Relaxed point defects in PbRb2Br4 (Pbca)

Each is one defect in a periodic cell, named by the atoms that it adds and removes. Nearby atoms may have rearranged, and its site needn't be the most stable one. Unless it was free, the lattice is the bulk crystal's, which may come from another functional.

Pb in place of one Br atom (Br31Pb9Rb16, charge -3), loosely relaxed in r2SCAN+rVV10:
56
Lattice="7.0039 -8.7962 0 -7.0039 -8.7962 0 0 0 -17.7104" pbc="T T T"
Pb -3.884 -4.96 -17.653
Pb 6.622 -8.988 -17.637
Pb -2.454 -13.674 -17.454
Pb 0.427 -15.031 -17.107
Br -4.997 -10.752 -17.055
Br 2.692 -10.787 -16.975
Br 1.036 -5.825 -16.833
Rb -0.833 -3.401 -15.787
Rb -3.698 -8.356 -15.256
Rb 0.507 -12.197 -14.858
Br -0.32 -8.928 -14.786
Rb 3.104 -7.942 -14.82
Br -2.502 -13.7 -14.355
Br -3.358 -5.139 -14.429
Br 5.733 -9.736 -13.762
Br -3.928 -8.954 -11.886
Br 0.447 -4.522 -11.772
Rb -0.055 -16.394 -11.672
Br 0.824 -13.156 -11.674
Rb 4.111 -12.034 -11.721
Rb -0.621 -7.721 -11.685
Br 2.488 -9.027 -11.632
Rb -3.324 -12.254 -11.529
Br -0.978 -10.397 -9.505
Br 4.645 -6.009 -9.483
Br -0.954 -1.417 -9.463
Br -2.568 -5.992 -9.41
Pb 3.517 -8.75 -8.925
Pb 0.142 -13.132 -8.825
Pb -3.502 -8.847 -8.811
Pb -0.117 -4.356 -8.838
Br 1.031 -7.049 -8.381
Br -4.587 -11.622 -8.301
Br 1.044 -16.012 -8.235
Br 2.629 -11.592 -8.165
Rb 0.485 -9.603 -6.205
Br -0.672 -12.749 -6.011
Br -2.768 -8.875 -6.02
Rb -3.736 -5.566 -6.013
Rb 3.165 -5.292 -6.034
Rb 0.193 -1.01 -6.012
Br 3.947 -8.59 -5.924
Br -0.405 -4.449 -5.856
Br -5.752 -7.408 -4.092
Br 0.629 -8.442 -3.09
Br 3.335 -13.085 -2.929
Rb -0.075 -13.533 -2.825
Rb 3.717 -9.858 -2.789
Br 3.456 -4.458 -2.81
Br -0.101 -1.877 -2.701
Rb -3.812 -9.773 -2.468
Rb -0.071 -5.151 -2.365
Br -1.078 -11.091 -0.507
Br 3.722 -7.629 -0.473
Br -2.234 -7.471 -0.543
Pb 0.51 -8.6 -0.043

Pb in place of one Br atom (Br31Pb9Rb16, charge +2, atomic moments summing to 0.4 μB), relaxed in r2SCAN+rVV10:
56
Lattice="7.0039 -8.7962 0 -7.0039 -8.7962 0 0 0 -17.7104" pbc="T T T"
Br 2.395 -9.978 -17.288
Br -4.026 -10.191 -17.233
Rb -0.748 -5.061 -15.47
Rb 3.368 -7.738 -14.992
Br 3.128 -13.026 -14.912
Rb -3.884 -7.597 -14.858
Br -0.467 -8.347 -14.765
Br -3.022 -13.207 -14.709
Rb 0.074 -11.673 -14.722
Br 6.809 -8.762 -14.739
Pb 1.666 -2.44 -14.472
Br 0.474 -4.166 -12.307
Br 0.421 -13.297 -11.855
Br -4.045 -8.92 -11.797
Br 3.129 -8.767 -11.842
Rb 3.69 -12.098 -11.592
Rb -0.314 -16.58 -11.455
Rb -0.064 -7.633 -11.469
Rb -3.09 -12.202 -11.428
Br -2.359 -5.838 -9.569
Br -0.956 -10.242 -9.532
Br 4.538 -5.935 -9.36
Br -1.021 -1.582 -9.421
Pb -0.003 -13.078 -8.887
Pb -3.413 -8.624 -8.909
Pb 0.116 -4.251 -8.947
Pb 3.521 -8.689 -8.807
Br 1.088 -15.821 -8.338
Br -4.461 -11.392 -8.334
Br 2.447 -11.441 -8.342
Br 1.058 -7.089 -8.24
Rb -3.736 -5.159 -6.302
Rb 0.23 -9.65 -6.228
Rb 3.208 -5.175 -6.228
Rb 0.358 -0.785 -6.247
Br -0.413 -4.13 -6.113
Br -0.541 -12.907 -5.971
Br -3.043 -8.462 -5.908
Br 4.103 -8.455 -5.886
Br 2.843 -12.699 -3.136
Rb -0.313 -14.329 -3.045
Br 0.209 -8.651 -2.979
Br -6.564 -8.959 -2.861
Rb -0.399 -5.238 -2.892
Br 3.216 -4.268 -2.938
Rb -3.147 -9.657 -2.839
Rb 3.665 -9.306 -2.702
Br -1.433 -3.001 -0.473
Br -0.572 -12.012 -0.439
Br -2.679 -6.719 -0.422
Br 5.203 -7.025 -0.283
Pb 2.811 -12.848 -0.235
Pb -3.261 -13.207 -0.079
Pb -0.237 -8.757 -0.103
Br 1.353 -6.318 -0.008
Pb 0.068 -0.552 -0.009

Pb in place of one Br atom (Br31Pb9Rb16, charge -2, atomic moments summing to 0.4 μB), relaxed in r2SCAN+rVV10:
56
Lattice="7.0039 -8.7962 0 -7.0039 -8.7962 0 0 0 -17.7104" pbc="T T T"
Pb -2.6 -13.693 -17.558
Pb -3.762 -4.902 -17.621
Pb 0.427 -15.116 -17.477
Pb -0.395 -0.508 -17.471
Br 2.575 -10.796 -17.054
Br 1.097 -5.851 -17.057
Br -4.907 -10.855 -16.96
Rb -3.761 -8.309 -15.202
Rb 0.38 -12.217 -14.981
Rb -0.255 -3.696 -15.049
Rb 3.065 -7.989 -14.892
Br -0.336 -8.87 -14.785
Br -2.624 -13.718 -14.49
Br -3.359 -5.032 -14.472
Br 6.192 -9.271 -14.386
Br -3.912 -8.973 -11.864
Br 0.559 -13.162 -11.776
Br 0.413 -4.509 -11.802
Br 2.698 -9.074 -11.739
Rb -0.098 -16.468 -11.61
Rb -3.251 -12.297 -11.566
Rb -0.497 -7.789 -11.61
Rb 3.879 -12.247 -11.542
Br -0.986 -10.386 -9.454
Br 4.621 -6.03 -9.465
Br -0.982 -1.457 -9.515
Br -2.545 -6.062 -9.338
Pb 3.525 -8.781 -8.914
Pb 0.1 -13.148 -8.845
Pb -3.533 -8.872 -8.798
Pb -0.127 -4.337 -8.786
Br 1.067 -7.029 -8.405
Br -4.584 -11.656 -8.336
Br 1.028 -16.001 -8.23
Br 2.601 -11.623 -8.187
Rb 0.397 -9.545 -6.249
Br -0.671 -12.737 -6.063
Rb 3.171 -5.279 -6.053
Br 3.953 -8.577 -5.967
Rb -3.81 -5.576 -5.956
Br -2.91 -8.921 -5.944
Br -0.459 -4.329 -5.851
Rb 0.27 -0.877 -5.9
Br 1.163 -16.065 -3.819
Br 0.574 -8.492 -3.085
Rb -0.029 -13.146 -2.863
Br 3.411 -13.038 -2.871
Rb 3.712 -9.798 -2.873
Br 3.457 -4.463 -2.821
Br -0.09 -1.799 -2.587
Rb -3.814 -9.766 -2.439
Rb -0.15 -5.126 -2.425
Br -2.285 -7.472 -0.498
Br -1.19 -11.079 -0.391
Br 3.921 -7.723 -0.434
Pb 0.446 -8.632 -0.063

Pb in place of one Rb atom (Br32Pb9Rb15, charge +1), loosely relaxed in r2SCAN+rVV10:
56
Lattice="7.0039 -8.7962 0 -7.0039 -8.7962 0 0 0 -17.7104" pbc="T T T"
Pb -0.029 -8.778 -17.652
Pb 6.957 -8.755 -17.687
Pb 3.435 -4.34 -17.702
Br 1.017 -14.825 -17.163
Br 2.469 -10.366 -17.101
Br -4.568 -10.304 -17.074
Br 0.993 -5.99 -17.084
Rb 0.288 -12.302 -14.987
Rb 3.232 -7.79 -15.038
Rb 0.268 -3.345 -15.002
Rb -3.812 -7.765 -14.914
Br -3.016 -4.461 -14.787
Br -3.049 -13.269 -14.741
Br -0.534 -8.984 -14.677
Br 6.575 -8.696 -14.376
Br 0.741 -13.944 -11.957
Br 3.286 -8.906 -11.852
Br -4.562 -9.024 -11.765
Br 0.381 -4.502 -11.819
Rb -3.404 -12.265 -11.579
Rb 3.922 -12.289 -11.597
Rb -0.019 -7.839 -11.561
Pb -0.272 -16.731 -11.491
Br -1.046 -10.49 -9.706
Br 4.603 -6.02 -9.556
Br -2.464 -6.13 -9.475
Br -0.928 -1.543 -9.515
Pb 0.066 -13.226 -8.981
Pb -3.516 -8.858 -8.862
Pb 3.592 -8.806 -8.844
Pb -0.036 -4.437 -8.814
Br 0.995 -16.053 -8.388
Br 2.526 -11.571 -8.428
Br -4.541 -11.656 -8.288
Br 1.097 -7.153 -8.31
Rb 0.289 -9.738 -6.205
Rb -3.807 -5.326 -6.213
Br -0.407 -13.116 -6.068
Rb 3.261 -5.367 -6.145
Rb 0.348 -0.945 -6.051
Br -3.085 -8.683 -5.946
Br 4.036 -8.698 -5.894
Br -0.5 -4.266 -5.886
Br 3.005 -13.044 -3.012
Br 0.398 -8.702 -2.963
Br 3.03 -4.215 -2.988
Br -6.518 -8.626 -2.797
Rb -0.319 -14.056 -2.715
Rb -3.175 -9.697 -2.659
Rb 3.717 -9.709 -2.658
Rb -0.282 -5.342 -2.662
Br 4.498 -7.109 -0.584
Br -1.047 -2.761 -0.55
Br -1.062 -11.572 -0.485
Br -2.491 -7.148 -0.532
Pb 3.483 -13.163 -0.034
